Relaxed surfaces of SiMn2Co3 (P-3m1)

Miller indices refer to the conventional cell with roughly a = 4.0 Å, c = 4.9 Å. A slab's termination, or an adsorbate's site, needn't be the most stable one. Unless it was free, the lattice is the bulk crystal's, which may come from another functional.

A (01-12) slab (15 Co, 10 Mn and 5 Si atoms, net moment 46.1 μB), relaxed in RPBE:
30
Lattice="4.0239 0 0 0 8.5513 0 0 0 22.3762" pbc="T T F"
Mn 2.012 2.871 7.053
Mn 2.012 8.499 7.085
Co 0 4.398 7.206
Si 2.012 5.725 7.243
Co 0 1.353 7.255
Co 0 7.055 7.27
Mn 0 2.835 9.122
Co 2.012 1.41 9.162
Co 2.012 4.261 9.184
Mn 0 5.694 9.201
Co 2.012 7.137 9.19
Si 0 8.544 9.184
Mn 2.012 0.017 11.169
Co 0 1.444 11.174
Si 2.012 2.84 11.188
Co 0 4.237 11.202
Mn 2.012 5.663 11.207
Co 0 7.116 11.188
Co 2.012 1.419 13.192
Co 2.012 4.271 13.214
Si 0 5.688 13.193
Co 2.012 7.095 13.186
Mn 0 8.538 13.175
Mn 0 2.846 13.254
Co 0 4.328 15.121
Co 0 7.177 15.107
Si 2.012 8.507 15.133
Co 0 1.283 15.17
Mn 2.012 2.81 15.324
Mn 2.012 5.733 15.292

A (01-12) slab with O added as an adsorbate (30 Co, 20 Mn, 1 O and 10 Si atoms, net moment 90.7 μB), relaxed in RPBE with the first 36 atoms held:
61
Lattice="8.0479 0 0 0 8.5513 0 0 0 22.3762" pbc="T T F"
Mn 2.012 2.871 5.803
Mn 6.036 2.871 5.803
Mn 2.012 8.499 5.835
Mn 6.036 8.499 5.835
Co 0 1.353 6.005
Co 4.024 1.353 6.005
Co 0 4.398 5.956
Co 4.024 4.398 5.956
Si 2.012 5.725 5.993
Si 6.036 5.725 5.993
Co 0 7.055 6.02
Co 4.024 7.055 6.02
Co 2.012 1.41 7.912
Co 6.036 1.41 7.912
Mn 0 2.835 7.872
Mn 4.024 2.835 7.872
Co 2.012 4.261 7.934
Co 6.036 4.261 7.934
Co 2.012 7.137 7.94
Co 6.036 7.137 7.94
Si 0 8.544 7.934
Si 4.024 8.544 7.934
Mn 0 5.694 7.951
Mn 4.024 5.694 7.951
Mn 2.012 0.017 9.919
Mn 6.036 0.017 9.919
Co 0 1.444 9.924
Co 4.024 1.444 9.924
Si 2.012 2.84 9.938
Si 6.036 2.84 9.938
Co 0 7.116 9.938
Co 4.024 7.116 9.938
Co 0 4.237 9.952
Co 4.024 4.237 9.952
Mn 2.012 5.663 9.957
Mn 6.036 5.663 9.957
Co 6.041 1.416 11.939
Si 0.009 5.688 11.938
Co 2.014 7.086 11.944
Co 6.041 7.096 11.933
Mn 0.006 8.537 11.923
Mn 4.024 8.537 11.912
Co 2.014 1.426 11.959
Mn 0.003 2.845 11.997
Mn 4.03 2.839 11.997
Co 2.019 4.274 11.964
Co 6.031 4.273 11.982
Si 4.027 5.688 11.95
Co 0.016 7.159 13.841
Co 4.023 7.192 13.831
Co 0.016 1.287 13.908
Co 4.023 1.266 13.895
Co 4.045 4.311 13.894
Co 8.015 4.322 13.868
Si 2.004 8.501 13.891
Si 6.055 8.504 13.882
Mn 6.038 5.746 14.047
Mn 2.022 2.795 14.118
Mn 6.043 2.793 14.077
Mn 2.026 5.748 14.097
O 2.601 4.28 15.124

A (01-12) slab with O added as an adsorbate (30 Co, 20 Mn, 1 O and 10 Si atoms, net moment 91.9 μB), relaxed in RPBE with the first 36 atoms held:
61
Lattice="8.0479 0 0 0 8.5513 0 0 0 22.3762" pbc="T T F"
Mn 2.012 2.871 5.803
Mn 6.036 2.871 5.803
Mn 2.012 8.499 5.835
Mn 6.036 8.499 5.835
Co 0 1.353 6.005
Co 4.024 1.353 6.005
Co 0 4.398 5.956
Co 4.024 4.398 5.956
Si 2.012 5.725 5.993
Si 6.036 5.725 5.993
Co 0 7.055 6.02
Co 4.024 7.055 6.02
Co 2.012 1.41 7.912
Co 6.036 1.41 7.912
Mn 0 2.835 7.872
Mn 4.024 2.835 7.872
Co 2.012 4.261 7.934
Co 6.036 4.261 7.934
Co 2.012 7.137 7.94
Co 6.036 7.137 7.94
Si 0 8.544 7.934
Si 4.024 8.544 7.934
Mn 0 5.694 7.951
Mn 4.024 5.694 7.951
Mn 2.012 0.017 9.919
Mn 6.036 0.017 9.919
Co 0 1.444 9.924
Co 4.024 1.444 9.924
Si 2.012 2.84 9.938
Si 6.036 2.84 9.938
Co 0 7.116 9.938
Co 4.024 7.116 9.938
Co 0 4.237 9.952
Co 4.024 4.237 9.952
Mn 2.012 5.663 9.957
Mn 6.036 5.663 9.957
Co 2.012 1.416 11.942
Co 6.036 1.425 11.94
Co 2.012 7.103 11.926
Co 6.036 7.09 11.932
Mn 4.028 8.537 11.913
Mn 8.044 8.537 11.913
Mn 0 2.848 12.008
Mn 4.024 2.848 12.008
Co 2.012 4.277 11.959
Co 6.036 4.274 11.998
Si 0.005 5.678 11.961
Si 4.019 5.678 11.961
Co 0.004 7.178 13.839
Co 4.02 7.178 13.839
Co 0 1.27 13.907
Co 4.024 1.27 13.907
Si 2.012 8.508 13.891
Si 6.036 8.503 13.87
Co 0.073 4.299 13.951
Co 3.951 4.299 13.951
Mn 6.036 5.725 14.042
Mn 2.012 2.684 14.094
Mn 6.036 2.794 14.08
Mn 2.012 5.828 14.052
O 2.012 4.269 15.078

A (01-12) slab (30 Co, 20 Mn and 10 Si atoms, net moment 91.7 μB), relaxed in RPBE with the first 36 atoms held:
60
Lattice="8.0479 0 0 0 8.5513 0 0 0 22.3762" pbc="T T F"
Mn 2.012 2.871 5.803
Mn 6.036 2.871 5.803
Mn 2.012 8.499 5.835
Mn 6.036 8.499 5.835
Co 0 1.353 6.005
Co 4.024 1.353 6.005
Co 0 4.398 5.956
Co 4.024 4.398 5.956
Si 2.012 5.725 5.993
Si 6.036 5.725 5.993
Co 0 7.055 6.02
Co 4.024 7.055 6.02
Co 2.012 1.41 7.912
Co 6.036 1.41 7.912
Mn 0 2.835 7.872
Mn 4.024 2.835 7.872
Co 2.012 4.261 7.934
Co 6.036 4.261 7.934
Co 2.012 7.137 7.94
Co 6.036 7.137 7.94
Si 0 8.544 7.934
Si 4.024 8.544 7.934
Mn 0 5.694 7.951
Mn 4.024 5.694 7.951
Mn 2.012 0.017 9.919
Mn 6.036 0.017 9.919
Co 0 1.444 9.924
Co 4.024 1.444 9.924
Si 2.012 2.84 9.938
Si 6.036 2.84 9.938
Co 0 7.116 9.938
Co 4.024 7.116 9.938
Co 0 4.237 9.952
Co 4.024 4.237 9.952
Mn 2.012 5.663 9.957
Mn 6.036 5.663 9.957
Co 2.013 1.418 11.943
Co 6.037 1.418 11.943
Si 0.001 5.686 11.942
Si 4.025 5.685 11.942
Co 2.013 7.095 11.936
Co 6.037 7.095 11.935
Mn 0.001 8.538 11.924
Mn 4.025 8.538 11.924
Mn 0.001 2.845 12.005
Mn 4.025 2.845 12.005
Co 2.013 4.272 11.966
Co 6.037 4.272 11.966
Co 0.001 1.28 13.918
Co 4.026 1.281 13.919
Co 0.001 4.328 13.871
Co 4.026 4.327 13.873
Co 0.002 7.174 13.852
Co 4.026 7.176 13.852
Si 2.013 8.504 13.887
Si 6.039 8.503 13.886
Mn 2.015 5.736 14.042
Mn 6.038 5.736 14.042
Mn 2.013 2.807 14.075
Mn 6.038 2.809 14.075
